Relaxed structures from a DFT study of V on Al's site at the coherent twin boundary on (111) in Al (Fm-3m)

They can include metastable forms and reference structures, such as a clean host or a free molecule. Learned potentials proposed many of the starting structures, and made any amorphous part.

A guest at one site (Al191V, net moment 1.9 μB), relaxed in r2SCAN:
192
Lattice="8.4746 -4.8928 0 0 9.7857 0 0 0 37.0074" pbc="T T T"
Al 5.65 -3.262 2.26
Al 1.434 -0.779 2.26
Al 4.216 -0.779 2.26
Al 7.063 -0.816 2.26
Al 0.043 1.631 2.26
V 2.825 1.631 2.26
Al 5.607 1.631 2.26
Al 1.434 4.04 2.26
Al 4.216 4.04 2.26
Al 7.061 4.077 2.26
Al 0 6.524 2.26
Al 2.825 6.525 2.26
Al 1.436 0.829 4.53
Al 4.213 0.829 4.53
Al 2.825 3.234 4.53
Al 7.084 -4.06 4.564
Al 5.624 -1.62 4.564
Al 8.444 -1.613 4.573
Al 7.04 0.832 4.564
Al 5.68 3.28 4.573
Al 1.409 5.681 4.564
Al 4.241 5.681 4.564
Al 2.825 8.119 4.573
Al 0.026 8.165 4.564
Al 2.825 -0.005 6.846
Al 1.408 2.449 6.846
Al 4.241 2.449 6.846
Al 7.055 -2.44 6.875
Al 0.01 0.006 6.871
Al 5.64 0.006 6.871
Al 8.465 0.003 6.875
Al 7.07 2.453 6.875
Al 2.825 4.882 6.871
Al 5.659 4.896 6.875
Al 1.414 7.33 6.875
Al 4.235 7.33 6.875
Al 5.65 -3.262 9.204
Al 1.414 -0.816 9.196
Al 4.236 -0.816 9.196
Al 7.061 -0.815 9.198
Al 0 1.632 9.196
Al 2.825 1.631 9.18
Al 5.649 1.632 9.196
Al 1.411 4.076 9.196
Al 4.239 4.076 9.196
Al 7.063 4.078 9.198
Al 0 6.524 9.204
Al 2.825 6.523 9.198
Al 4.237 -2.447 11.527
Al 7.062 -2.446 11.527
Al 0 0 11.526
Al 2.825 0 11.524
Al 5.65 0 11.526
Al 1.413 2.446 11.524
Al 4.237 2.446 11.524
Al 7.062 2.447 11.527
Al 0 4.893 11.527
Al 2.825 4.893 11.526
Al 5.65 4.893 11.527
Al 1.413 7.339 11.527
Al 7.063 -4.077 13.832
Al 2.825 -1.631 13.832
Al 5.649 -1.63 13.832
Al 1.412 0.815 13.832
Al 4.238 0.815 13.832
Al 7.062 0.815 13.832
Al 0 3.262 13.832
Al 2.825 3.262 13.832
Al 5.65 3.262 13.832
Al 1.413 5.708 13.832
Al 4.237 5.708 13.832
Al 0 8.155 13.832
Al 5.65 -3.262 16.146
Al 8.473 -3.261 16.144
Al 4.238 -0.817 16.144
Al 7.062 -0.815 16.145
Al 2.825 1.631 16.144
Al 5.651 1.631 16.144
Al 1.411 4.078 16.144
Al 4.238 4.078 16.144
Al 7.062 4.078 16.145
Al 0 6.524 16.146
Al 2.825 6.523 16.145
Al 1.412 8.969 16.144
Al 4.237 -2.446 18.454
Al 7.063 -2.446 18.454
Al 0 0 18.454
Al 2.825 -0.001 18.454
Al 5.65 0 18.454
Al 1.412 2.447 18.454
Al 4.238 2.447 18.454
Al 7.062 2.446 18.454
Al 0 4.892 18.454
Al 2.825 4.893 18.454
Al 5.649 4.892 18.454
Al 1.413 7.34 18.454
Al 7.063 -4.077 20.764
Al 2.825 -1.632 20.765
Al 5.649 -1.631 20.764
Al 1.413 0.816 20.763
Al 4.237 0.816 20.763
Al 7.062 0.816 20.764
Al -0.001 3.262 20.765
Al 2.825 3.261 20.763
Al 5.65 3.262 20.765
Al 1.413 5.708 20.764
Al 4.237 5.708 20.764
Al 0 8.155 20.764
Al 5.65 -3.262 23.076
Al 1.412 -0.816 23.076
Al 4.238 -0.816 23.076
Al 7.062 -0.815 23.076
Al 0 1.631 23.076
Al 2.825 1.631 23.076
Al 5.65 1.631 23.076
Al 1.412 4.078 23.076
Al 4.237 4.078 23.076
Al 7.062 4.077 23.076
Al 0 6.524 23.076
Al 2.825 6.524 23.076
Al 4.237 -2.447 25.383
Al 7.062 -2.446 25.383
Al 0 0 25.384
Al 2.825 -0.001 25.382
Al 5.65 0 25.384
Al 1.412 2.447 25.382
Al 4.238 2.447 25.382
Al 7.062 2.447 25.383
Al 0 4.893 25.383
Al 2.825 4.893 25.384
Al 5.65 4.893 25.383
Al 1.413 7.339 25.383
Al 7.062 -4.077 27.711
Al 2.825 -1.631 27.712
Al 5.649 -1.631 27.711
Al 1.413 0.816 27.71
Al 4.237 0.816 27.71
Al 7.062 0.816 27.711
Al 0 3.262 27.712
Al 2.825 3.261 27.71
Al 5.65 3.262 27.712
Al 1.412 5.708 27.711
Al 4.238 5.708 27.711
Al 0 8.155 27.711
Al 4.238 -2.446 30.037
Al 7.062 -2.447 30.037
Al -0.001 0 30.037
Al 2.825 -0.001 30.04
Al 5.65 0 30.037
Al 1.412 2.447 30.04
Al 4.238 2.447 30.04
Al 7.062 2.446 30.037
Al 0.001 4.893 30.037
Al 2.825 4.894 30.037
Al 5.649 4.893 30.037
Al 1.412 7.34 30.037
Al 5.65 -3.262 32.34
Al 1.411 -0.815 32.347
Al 4.239 -0.815 32.347
Al 7.064 -0.817 32.345
Al 0 1.629 32.347
Al 5.65 1.629 32.347
Al 1.414 4.078 32.347
Al 4.236 4.078 32.347
Al 7.06 4.076 32.345
Al 0 6.524 32.34
Al 2.825 6.526 32.345
Al 2.825 1.631 32.362
Al 2.825 -1.621 34.655
Al 5.659 -1.634 34.653
Al 1.408 0.813 34.68
Al 4.241 0.813 34.68
Al 7.07 0.809 34.653
Al 0.008 3.257 34.655
Al 2.825 3.266 34.68
Al 5.641 3.257 34.655
Al 8.465 3.258 34.653
Al 1.414 5.718 34.653
Al 4.236 5.718 34.653
Al 7.054 5.702 34.653
Al 7.085 -2.462 36.965
Al 4.24 -2.419 36.965
Al 2.825 0.026 36.999
Al 5.68 -0.018 36.956
Al 1.435 2.433 36.999
Al 4.214 2.433 36.999
Al 7.04 2.431 36.965
Al 0.025 4.881 36.965
Al 2.825 4.928 36.956
Al 5.625 4.881 36.965
Al 8.444 4.875 36.956
Al 1.41 7.367 36.965

A guest at one site (Al191V, net moment 1.6 μB), relaxed in r2SCAN:
192
Lattice="8.4746 -4.8928 0 0 9.7857 0 0 0 37.0074" pbc="T T T"
Al 5.65 -3.262 2.264
Al 1.411 -0.813 2.272
Al 4.239 -0.813 2.272
Al 7.064 -0.817 2.271
Al 0.001 1.628 2.272
Al 2.825 1.631 2.288
Al 5.648 1.628 2.272
Al 1.415 4.077 2.272
Al 4.234 4.077 2.272
Al 7.06 4.076 2.271
Al 0 6.524 2.264
Al 2.825 6.526 2.271
Al 2.825 -1.621 4.579
Al 5.658 -1.635 4.578
Al 1.411 0.814 4.605
Al 4.239 0.814 4.605
Al 7.07 0.811 4.578
Al 0.008 3.257 4.579
Al 2.825 3.264 4.605
Al 5.641 3.257 4.579
Al 8.467 3.258 4.578
Al 1.413 5.717 4.578
Al 4.237 5.717 4.578
Al 7.055 5.704 4.578
Al 7.087 -2.465 6.889
Al 4.241 -2.415 6.889
Al 2.825 0.028 6.931
Al 5.686 -0.021 6.871
Al 1.437 2.432 6.931
Al 4.213 2.432 6.931
Al 7.037 2.428 6.889
Al 0.029 4.88 6.889
Al 2.825 4.934 6.871
Al 5.621 4.88 6.889
Al 8.439 4.872 6.871
Al 1.409 7.37 6.889
Al 5.65 -3.262 9.203
Al 1.419 -0.771 9.203
Al 4.231 -0.771 9.203
Al 7.061 -0.815 9.203
Al 0.042 1.614 9.203
V 2.825 1.631 9.203
Al 5.607 1.614 9.203
Al 1.448 4.049 9.203
Al 4.202 4.049 9.203
Al 7.063 4.078 9.203
Al 0 6.524 9.203
Al 2.825 6.523 9.203
Al 7.087 -2.465 11.517
Al 4.241 -2.415 11.517
Al 2.825 0.028 11.476
Al 5.686 -0.021 11.536
Al 1.437 2.432 11.476
Al 4.213 2.432 11.476
Al 7.037 2.428 11.517
Al 0.029 4.88 11.517
Al 2.825 4.934 11.536
Al 5.621 4.88 11.517
Al 8.439 4.872 11.536
Al 1.409 7.37 11.517
Al 2.825 -1.621 13.828
Al 5.658 -1.635 13.829
Al 1.411 0.814 13.801
Al 4.239 0.814 13.801
Al 7.07 0.811 13.829
Al 0.008 3.257 13.828
Al 2.825 3.264 13.801
Al 5.641 3.257 13.828
Al 8.467 3.258 13.829
Al 1.413 5.717 13.829
Al 4.237 5.717 13.829
Al 7.055 5.704 13.829
Al 5.65 -3.262 16.143
Al 1.411 -0.813 16.135
Al 4.239 -0.813 16.135
Al 7.064 -0.817 16.136
Al 0.001 1.628 16.135
Al 2.825 1.631 16.119
Al 5.648 1.628 16.135
Al 1.415 4.077 16.135
Al 4.234 4.077 16.135
Al 7.06 4.076 16.136
Al 0 6.524 16.143
Al 2.825 6.526 16.136
Al 4.237 -2.446 18.448
Al 7.062 -2.447 18.448
Al 2.825 0 18.446
Al 1.413 2.446 18.446
Al 4.237 2.446 18.446
Al 7.062 2.446 18.448
Al 0 4.893 18.448
Al 5.65 4.893 18.448
Al 1.412 7.339 18.448
Al -0.001 0 18.45
Al 5.651 0 18.45
Al 2.825 4.894 18.45
Al 7.062 -4.077 20.756
Al 2.825 -1.631 20.756
Al 5.65 -1.631 20.756
Al 1.412 0.815 20.758
Al 4.238 0.815 20.758
Al 7.062 0.816 20.756
Al 0 3.262 20.756
Al 2.825 3.263 20.758
Al 5.65 3.262 20.756
Al 1.412 5.708 20.756
Al 4.237 5.708 20.756
Al 0 8.155 20.756
Al 5.65 -3.262 23.071
Al 8.473 -3.261 23.07
Al 4.238 -0.817 23.07
Al 7.062 -0.816 23.07
Al 2.825 1.631 23.071
Al 5.651 1.631 23.07
Al 1.411 4.078 23.07
Al 4.239 4.078 23.07
Al 7.062 4.077 23.07
Al 0 6.524 23.071
Al 2.825 6.524 23.07
Al 1.412 8.969 23.07
Al 4.237 -2.447 25.378
Al 7.062 -2.446 25.378
Al -0.001 0 25.378
Al 2.825 -0.001 25.379
Al 5.651 0 25.378
Al 1.411 2.447 25.379
Al 4.239 2.447 25.379
Al 7.062 2.446 25.378
Al 0 4.893 25.378
Al 2.825 4.894 25.378
Al 5.65 4.893 25.378
Al 1.412 7.339 25.378
Al 7.062 -4.077 27.707
Al 5.65 -1.632 27.707
Al 8.473 -1.63 27.707
Al 1.412 0.815 27.707
Al 4.238 0.815 27.707
Al 7.063 0.816 27.707
Al 2.825 3.263 27.707
Al 5.652 3.263 27.707
Al 1.412 5.709 27.707
Al 4.238 5.709 27.707
Al 0 8.154 27.707
Al 2.825 8.153 27.707
Al 4.237 -2.447 30.036
Al 7.062 -2.446 30.036
Al -0.001 0 30.037
Al 2.825 -0.001 30.036
Al 5.651 0 30.037
Al 1.411 2.447 30.036
Al 4.239 2.447 30.036
Al 7.062 2.446 30.036
Al 0 4.893 30.036
Al 2.825 4.894 30.037
Al 5.65 4.893 30.036
Al 1.412 7.339 30.036
Al 5.65 -3.262 32.343
Al 8.473 -3.261 32.344
Al 4.238 -0.817 32.344
Al 7.062 -0.816 32.344
Al 2.825 1.631 32.343
Al 5.651 1.631 32.344
Al 1.411 4.078 32.344
Al 4.239 4.078 32.344
Al 7.062 4.077 32.344
Al 0 6.524 32.343
Al 2.825 6.524 32.344
Al 1.412 8.969 32.344
Al 7.062 -4.077 34.658
Al 2.825 -1.631 34.659
Al 5.65 -1.631 34.658
Al 1.412 0.815 34.656
Al 4.238 0.815 34.656
Al 7.062 0.816 34.658
Al 0 3.262 34.659
Al 2.825 3.263 34.656
Al 5.65 3.262 34.659
Al 1.412 5.708 34.658
Al 4.237 5.708 34.658
Al 0 8.155 34.658
Al 4.237 -2.446 36.966
Al 7.062 -2.447 36.966
Al -0.001 0 36.964
Al 2.825 0 36.968
Al 5.651 0 36.964
Al 1.413 2.446 36.968
Al 4.237 2.446 36.968
Al 7.062 2.446 36.966
Al 0 4.893 36.966
Al 2.825 4.894 36.964
Al 5.65 4.893 36.966
Al 1.412 7.339 36.966

A guest at one site (Al191V, net moment 2.1 μB), relaxed in r2SCAN:
192
Lattice="8.4746 -4.8928 0 0 9.7857 0 0 0 37.0074" pbc="T T T"
Al 5.66 -3.268 2.27
Al 1.413 -0.816 2.297
Al 4.244 -0.822 2.266
Al 7.064 -0.807 2.266
Al 0 1.632 2.297
Al 2.815 1.625 2.27
Al 5.641 1.629 2.266
Al 1.41 4.086 2.266
Al 4.231 4.071 2.266
Al 7.061 4.077 2.297
Al 0 6.536 2.27
Al 2.833 6.521 2.266
Al 7.089 -4.093 4.623
Al 2.853 -1.647 4.572
Al 5.674 -1.643 4.581
Al 1.386 0.8 4.623
Al 4.215 0.801 4.581
Al 7.061 0.843 4.581
Al 2.801 3.25 4.581
Al 5.622 3.246 4.572
Al 0 3.294 4.572
Al 1.414 5.735 4.581
Al 4.26 5.693 4.581
Al 0 8.186 4.623
Al 7.084 -2.48 6.88
Al 4.24 -2.448 6.871
V 0 0 6.927
Al 2.785 -0.003 6.88
Al 5.65 0 6.876
Al 1.39 2.413 6.88
Al 4.234 2.445 6.871
Al 7.08 2.482 6.88
Al 0 4.896 6.871
Al 2.825 4.893 6.876
Al 5.69 4.89 6.88
Al 1.395 7.375 6.88
Al 5.615 -3.242 9.202
Al 1.401 -0.809 9.181
Al 4.221 -0.803 9.188
Al 7.059 -0.836 9.188
Al 0 1.617 9.181
Al 5.669 1.638 9.188
Al 2.86 1.651 9.202
Al 1.415 4.057 9.188
Al 4.253 4.09 9.188
Al 7.074 4.084 9.181
Al 0 6.483 9.202
Al 2.806 6.531 9.188
Al 7.06 -2.45 11.511
Al 4.232 -2.443 11.517
Al 0 0 11.52
Al 2.823 0.004 11.511
Al 5.65 0 11.512
Al 1.415 2.443 11.511
Al 4.243 2.449 11.517
Al 7.067 2.446 11.511
Al 0 4.887 11.517
Al 2.825 4.893 11.512
Al 5.652 4.897 11.511
Al 1.408 7.339 11.511
Al 7.058 -4.075 13.819
Al 2.824 -1.631 13.826
Al 5.648 -1.629 13.825
Al 1.417 0.818 13.819
Al 4.24 0.816 13.825
Al 7.061 0.813 13.825
Al 0 3.261 13.826
Al 2.827 3.264 13.825
Al 5.65 3.262 13.826
Al 1.414 5.706 13.825
Al 4.234 5.709 13.825
Al 0 8.15 13.819
Al 5.651 -3.263 16.138
Al 1.413 -0.816 16.134
Al 4.236 -0.817 16.139
Al 7.064 -0.816 16.139
Al 0 1.632 16.134
Al 2.824 1.63 16.138
Al 5.649 1.632 16.139
Al 1.411 4.077 16.139
Al 4.238 4.076 16.139
Al 7.062 4.077 16.134
Al 0 6.525 16.138
Al 2.826 6.525 16.139
Al 4.238 -2.447 18.448
Al 7.062 -2.444 18.447
Al 2.827 -0.001 18.447
Al 5.65 0 18.449
Al 1.413 2.449 18.447
Al 4.237 2.446 18.448
Al 7.061 2.445 18.447
Al 0 4.894 18.448
Al 2.825 4.893 18.449
Al 5.648 4.892 18.447
Al 1.414 7.338 18.447
Al 0 0 18.451
Al 7.061 -4.077 20.759
Al 2.826 -1.631 20.758
Al 5.65 -1.631 20.758
Al 1.414 0.816 20.759
Al 4.237 0.815 20.758
Al 7.062 0.816 20.758
Al 0 3.263 20.758
Al 2.825 3.262 20.758
Al 5.649 3.262 20.758
Al 1.412 5.708 20.758
Al 4.237 5.708 20.758
Al 0 8.153 20.759
Al 5.649 -3.262 23.073
Al 1.413 -0.816 23.071
Al 4.237 -0.815 23.072
Al 7.062 -0.816 23.072
Al 0 1.631 23.071
Al 2.825 1.631 23.073
Al 5.65 1.631 23.072
Al 1.412 4.077 23.072
Al 4.237 4.077 23.072
Al 7.062 4.077 23.071
Al 0 6.523 23.073
Al 2.825 6.524 23.072
Al 4.237 -2.446 25.38
Al 7.061 -2.446 25.38
Al 0 0 25.379
Al 2.825 0.001 25.38
Al 5.65 0 25.38
Al 1.413 2.447 25.38
Al 4.238 2.447 25.38
Al 7.062 2.446 25.38
Al 0 4.892 25.38
Al 2.825 4.893 25.38
Al 5.649 4.893 25.38
Al 1.412 7.338 25.38
Al 7.061 -4.077 27.708
Al 2.826 -1.631 27.709
Al 5.65 -1.631 27.709
Al 1.413 0.816 27.708
Al 4.237 0.816 27.709
Al 7.062 0.815 27.709
Al 0 3.263 27.709
Al 2.825 3.262 27.709
Al 5.649 3.261 27.709
Al 1.412 5.708 27.709
Al 4.237 5.708 27.709
Al 0 8.154 27.708
Al 4.238 -2.447 30.039
Al 7.062 -2.446 30.038
Al 0 0 30.038
Al 2.826 0 30.038
Al 5.65 0 30.038
Al 1.413 2.447 30.038
Al 4.237 2.446 30.039
Al 7.062 2.445 30.038
Al 0 4.893 30.039
Al 2.825 4.893 30.038
Al 5.649 4.893 30.038
Al 1.413 7.338 30.038
Al 5.65 -3.262 32.347
Al 1.413 -0.816 32.345
Al 4.237 -0.816 32.346
Al 7.062 -0.815 32.346
Al 0 1.631 32.345
Al 2.825 1.631 32.347
Al 5.65 1.631 32.346
Al 1.412 4.078 32.346
Al 4.237 4.077 32.346
Al 7.062 4.077 32.345
Al 0 6.524 32.347
Al 2.825 6.524 32.346
Al 7.063 -4.078 34.659
Al 2.826 -1.631 34.658
Al 5.65 -1.631 34.658
Al 1.412 0.815 34.659
Al 4.237 0.815 34.658
Al 7.062 0.816 34.658
Al 0 3.263 34.658
Al 2.825 3.262 34.658
Al 5.649 3.261 34.658
Al 1.413 5.709 34.658
Al 4.237 5.708 34.658
Al 0 8.156 34.659
Al 4.24 -2.448 36.968
Al 7.065 -2.446 36.97
Al 0 0 36.985
Al 2.824 -0.002 36.97
Al 5.65 0 36.962
Al 1.41 2.447 36.97
Al 4.235 2.445 36.968
Al 7.061 2.448 36.97
Al 0 4.896 36.968
Al 2.825 4.893 36.962
Al 5.651 4.891 36.97
Al 1.414 7.341 36.97

A guest at one site (Al191V, net moment 1.9 μB), relaxed in r2SCAN:
192
Lattice="8.4746 -4.8928 0 0 9.7857 0 0 0 37.0074" pbc="T T T"
Al 1.412 -0.788 2.3
Al 4.27 -0.834 2.258
Al 7.088 -0.827 2.267
Al 0.023 1.617 2.3
Al 2.801 1.617 2.3
Al 5.627 1.614 2.267
Al 8.472 1.659 2.267
Al 1.412 4.115 2.258
Al 4.211 4.066 2.267
Al 7.03 4.059 2.258
Al 5.673 6.507 2.267
Al 2.828 6.552 2.267
Al 7.107 -4.077 4.571
Al 2.802 -1.592 4.571
Al 5.648 -1.63 4.573
V 1.412 0.815 4.554
Al 4.192 0.816 4.571
Al 7.062 0.815 4.573
Al 0.022 3.223 4.571
Al 2.803 3.223 4.571
Al 5.651 3.263 4.573
Al 1.412 5.707 4.573
Al 4.237 5.708 4.573
Al 0.023 8.194 4.571
Al 0.027 0.016 6.831
Al 2.798 0.016 6.831
Al 1.412 2.415 6.831
Al 7.031 -2.428 6.88
Al 5.625 0.018 6.871
Al 8.471 -0.03 6.871
Al 4.269 2.464 6.88
Al 7.09 2.459 6.871
Al 2.828 4.863 6.871
Al 5.674 4.911 6.871
Al 1.412 7.303 6.88
Al 4.21 7.351 6.871
Al 8.472 -3.26 9.17
Al 4.227 -0.81 9.198
Al 7.056 -0.81 9.202
Al 2.828 1.633 9.17
Al 5.657 1.634 9.202
Al 8.473 1.623 9.202
Al 1.412 4.066 9.198
Al 4.243 4.082 9.202
Al 7.072 4.083 9.198
Al 2.826 6.516 9.202
Al 5.642 6.527 9.202
Al 1.412 8.967 9.17
Al 4.238 -2.445 11.526
Al 7.064 -2.447 11.527
Al 0.003 0.002 11.512
Al 2.822 0.002 11.512
Al 5.649 -0.001 11.526
Al 1.412 2.443 11.512
Al 4.236 2.446 11.527
Al 7.062 2.448 11.526
Al 0.002 4.892 11.526
Al 2.823 4.892 11.526
Al 5.651 4.892 11.526
Al 1.412 7.341 11.527
Al 2.827 -1.63 13.829
Al 5.651 -1.632 13.83
Al 1.412 0.815 13.828
Al 4.238 0.814 13.829
Al 7.062 0.815 13.832
Al 0.001 3.263 13.829
Al 2.824 3.263 13.829
Al 5.648 3.261 13.83
Al 8.473 3.262 13.829
Al 1.412 5.71 13.83
Al 4.237 5.708 13.832
Al 7.062 5.707 13.829
Al 5.65 -3.263 16.143
Al 1.412 -0.815 16.143
Al 4.24 -0.817 16.144
Al 7.063 -0.815 16.143
Al 0 1.631 16.143
Al 2.825 1.631 16.143
Al 5.65 1.63 16.143
Al 1.412 4.08 16.144
Al 4.236 4.078 16.143
Al 7.06 4.076 16.144
Al -0.001 6.524 16.143
Al 2.826 6.524 16.143
Al 4.238 -2.446 18.453
Al 7.063 -2.447 18.453
Al 2.826 -0.001 18.451
Al 5.65 0 18.453
Al 1.412 2.448 18.451
Al 4.237 2.446 18.453
Al 7.062 2.447 18.453
Al 0 4.893 18.453
Al 2.825 4.893 18.453
Al 5.65 4.892 18.453
Al 8.474 4.892 18.451
Al 1.412 7.34 18.453
Al 7.062 -4.077 20.763
Al 2.824 -1.631 20.763
Al 5.649 -1.631 20.763
Al 1.412 0.815 20.762
Al 4.237 0.816 20.763
Al 7.062 0.815 20.763
Al -0.001 3.262 20.763
Al 2.826 3.262 20.763
Al 5.65 3.262 20.763
Al 1.412 5.708 20.763
Al 4.237 5.708 20.763
Al 0.001 8.154 20.763
Al 5.651 -3.262 23.075
Al 1.412 -0.815 23.076
Al 4.239 -0.816 23.074
Al 7.063 -0.816 23.075
Al 0.001 1.63 23.076
Al 2.824 1.63 23.076
Al 5.649 1.63 23.075
Al 1.412 4.079 23.074
Al 4.236 4.077 23.075
Al 7.061 4.077 23.074
Al 0 6.525 23.075
Al 2.825 6.525 23.075
Al 4.238 -2.447 25.382
Al 7.062 -2.447 25.382
Al -0.001 0 25.383
Al 2.826 0 25.383
Al 5.65 0 25.382
Al 1.412 2.447 25.383
Al 4.237 2.446 25.382
Al 7.062 2.446 25.382
Al 0 4.893 25.382
Al 2.825 4.893 25.382
Al 5.649 4.892 25.382
Al 1.412 7.339 25.382
Al 2.826 -1.632 27.711
Al 5.651 -1.632 27.71
Al 1.412 0.815 27.711
Al 4.239 0.815 27.711
Al 7.062 0.815 27.709
Al -0.001 3.263 27.711
Al 2.826 3.263 27.711
Al 5.649 3.261 27.71
Al 8.474 3.261 27.711
Al 1.412 5.71 27.71
Al 4.237 5.708 27.709
Al 7.061 5.708 27.711
Al 4.238 -2.447 30.039
Al 7.062 -2.446 30.04
Al -0.001 0 30.038
Al 2.826 0 30.038
Al 5.65 0 30.039
Al 1.412 2.447 30.038
Al 4.238 2.447 30.04
Al 7.062 2.446 30.039
Al 0 4.893 30.039
Al 2.825 4.893 30.039
Al 5.649 4.893 30.039
Al 1.412 7.339 30.04
Al 5.65 -3.263 32.344
Al 1.412 -0.815 32.346
Al 4.238 -0.816 32.343
Al 7.063 -0.815 32.344
Al 0.001 1.631 32.346
Al 2.824 1.631 32.346
Al 5.65 1.63 32.344
Al 1.412 4.079 32.343
Al 4.237 4.078 32.344
Al 7.061 4.077 32.343
Al -0.001 6.524 32.344
Al 2.826 6.524 32.344
Al 2.826 -1.629 34.659
Al 5.652 -1.632 34.657
Al 1.412 0.815 34.675
Al 4.236 0.813 34.659
Al 7.062 0.815 34.651
Al 0.002 3.262 34.659
Al 2.822 3.262 34.659
Al 5.647 3.26 34.657
Al 8.473 3.264 34.659
Al 1.412 5.711 34.657
Al 4.237 5.708 34.651
Al 7.063 5.706 34.659
Al 4.247 -2.451 36.961
Al 7.07 -2.451 36.963
Al 2.829 -0.003 36.987
Al 5.658 -0.006 36.961
Al 4.229 2.442 36.963
Al 7.052 2.442 36.961
Al 1.412 2.451 36.987
Al 0.001 4.903 36.961
Al 2.824 4.903 36.961
Al 5.641 4.886 36.961
Al 8.47 4.89 36.987
Al 1.412 7.349 36.963

A guest at one site (Al191V, net moment 1.7 μB), relaxed in r2SCAN:
192
Lattice="8.4746 -4.8928 0 0 9.7857 0 0 0 37.0074" pbc="T T T"
Al 1.39 -0.802 2.216
Al 0 1.605 2.216
Al 7.085 4.091 2.216
Al 5.618 -3.244 2.263
Al 4.214 -0.799 2.253
Al 7.06 -0.844 2.253
Al 2.856 1.649 2.263
Al 5.676 1.643 2.253
Al 1.415 4.049 2.253
Al 4.261 4.094 2.253
Al 0 6.488 2.263
Al 2.799 6.536 2.253
Al 7.058 -4.075 4.541
Al 1.417 0.818 4.541
Al 0 8.15 4.541
Al 2.817 -1.626 4.567
Al 5.642 -1.627 4.569
Al 4.244 0.821 4.569
Al 7.063 0.807 4.569
Al 0 3.253 4.567
Al 2.833 3.266 4.569
Al 5.658 3.266 4.567
Al 1.412 5.699 4.569
Al 4.23 5.713 4.569
Al 4.235 -2.445 6.871
Al 7.062 -2.449 6.869
Al 0 0 6.855
Al 2.823 0.002 6.869
Al 5.65 0 6.876
Al 1.413 2.444 6.869
Al 4.24 2.448 6.871
Al 7.065 2.448 6.869
Al 0 4.89 6.871
Al 2.825 4.893 6.876
Al 5.652 4.894 6.869
Al 1.41 7.34 6.869
Al 5.65 -3.262 9.2
Al 1.412 -0.815 9.198
Al 4.237 -0.816 9.199
Al 7.063 -0.816 9.199
Al 0 1.631 9.198
Al 2.824 1.631 9.2
Al 5.65 1.632 9.199
Al 1.412 4.077 9.199
Al 4.238 4.077 9.199
Al 7.062 4.077 9.198
Al 0 6.524 9.2
Al 2.825 6.524 9.199
Al 4.237 -2.446 11.526
Al 7.062 -2.444 11.526
Al 0 0 11.532
Al 2.827 -0.001 11.526
Al 5.65 0 11.527
Al 1.413 2.448 11.526
Al 4.238 2.447 11.526
Al 7.061 2.445 11.526
Al 0 4.893 11.526
Al 2.825 4.893 11.527
Al 5.648 4.892 11.526
Al 1.414 7.338 11.526
Al 7.061 -4.076 13.833
Al 2.826 -1.631 13.834
Al 5.65 -1.631 13.833
Al 1.414 0.816 13.833
Al 4.237 0.816 13.833
Al 7.062 0.815 13.833
Al 0 3.263 13.834
Al 2.825 3.262 13.833
Al 5.649 3.262 13.834
Al 1.412 5.708 13.833
Al 4.237 5.708 13.833
Al 0 8.153 13.833
Al 5.649 -3.262 16.146
Al 1.412 -0.815 16.145
Al 4.237 -0.815 16.146
Al 7.062 -0.816 16.146
Al 0 1.63 16.145
Al 2.826 1.631 16.146
Al 5.65 1.631 16.146
Al 1.412 4.077 16.146
Al 4.238 4.078 16.146
Al 7.063 4.078 16.145
Al 0 6.523 16.146
Al 2.825 6.524 16.146
Al 4.237 -2.446 18.455
Al 7.062 -2.447 18.455
Al 0 0 18.455
Al 2.824 0 18.455
Al 5.65 0 18.455
Al 1.412 2.446 18.455
Al 4.237 2.446 18.455
Al 7.062 2.447 18.455
Al 0 4.893 18.455
Al 2.825 4.893 18.455
Al 5.65 4.893 18.455
Al 1.412 7.34 18.455
Al 7.063 -4.078 20.765
Al 2.826 -1.631 20.764
Al 5.65 -1.631 20.764
Al 1.412 0.815 20.765
Al 4.237 0.815 20.764
Al 7.062 0.816 20.764
Al 0 3.263 20.764
Al 2.825 3.262 20.764
Al 5.649 3.262 20.764
Al 1.412 5.709 20.764
Al 4.238 5.708 20.764
Al 0 8.155 20.765
Al 5.649 -3.262 23.077
Al 1.414 -0.816 23.077
Al 4.237 -0.816 23.078
Al 7.062 -0.815 23.078
Al 0 1.633 23.077
Al 2.826 1.631 23.077
Al 5.65 1.631 23.078
Al 1.412 4.078 23.078
Al 4.237 4.077 23.078
Al 7.061 4.076 23.077
Al 0 6.523 23.077
Al 2.825 6.524 23.078
Al 4.238 -2.447 25.385
Al 7.061 -2.445 25.385
Al 0 0 25.379
Al 2.827 0.001 25.385
Al 5.65 0 25.383
Al 1.414 2.448 25.385
Al 4.237 2.446 25.385
Al 7.062 2.444 25.385
Al 0 4.893 25.385
Al 2.825 4.893 25.383
Al 5.648 4.893 25.385
Al 1.413 7.337 25.385
Al 7.062 -4.077 27.713
Al 2.824 -1.631 27.71
Al 5.65 -1.632 27.711
Al 1.412 0.815 27.713
Al 4.237 0.816 27.711
Al 7.063 0.816 27.711
Al 0 3.261 27.71
Al 2.825 3.261 27.711
Al 5.65 3.262 27.71
Al 1.412 5.709 27.711
Al 4.238 5.708 27.711
Al 0 8.155 27.713
Al 4.24 -2.448 30.04
Al 7.065 -2.448 30.042
Al 2.823 -0.002 30.042
Al 5.65 0 30.034
Al 1.41 2.445 30.042
Al 4.235 2.445 30.04
Al 7.062 2.449 30.042
Al 0 4.896 30.04
Al 2.825 4.893 30.034
Al 5.652 4.891 30.042
Al 1.413 7.342 30.042
Al 0 0 30.056
Al 5.658 -3.266 32.343
Al 4.244 -0.821 32.342
Al 7.063 -0.807 32.342
Al 2.817 1.626 32.343
Al 5.642 1.627 32.342
Al 1.412 4.086 32.342
Al 4.23 4.072 32.342
Al 0 6.533 32.343
Al 2.833 6.52 32.342
Al 1.417 -0.818 32.369
Al 0 1.636 32.369
Al 7.058 4.075 32.369
Al 2.856 -1.649 34.648
Al 5.618 3.244 34.648
Al 0 3.298 34.648
Al 7.085 -4.091 34.695
Al 5.676 -1.643 34.658
Al 1.39 0.802 34.695
Al 4.214 0.799 34.658
Al 7.06 0.844 34.658
Al 2.799 3.25 34.658
Al 1.415 5.737 34.658
Al 4.261 5.692 34.658
Al 0 8.181 34.695
Al 7.084 -2.484 36.959
Al 4.237 -2.446 36.959
V 0 0 36.959
Al 2.781 0 36.959
Al 5.65 0 36.959
Al 1.391 2.408 36.959
Al 4.237 2.446 36.959
Al 7.084 2.484 36.959
Al 0 4.893 36.959
Al 2.825 4.893 36.959
Al 5.694 4.893 36.959
Al 1.391 7.377 36.959
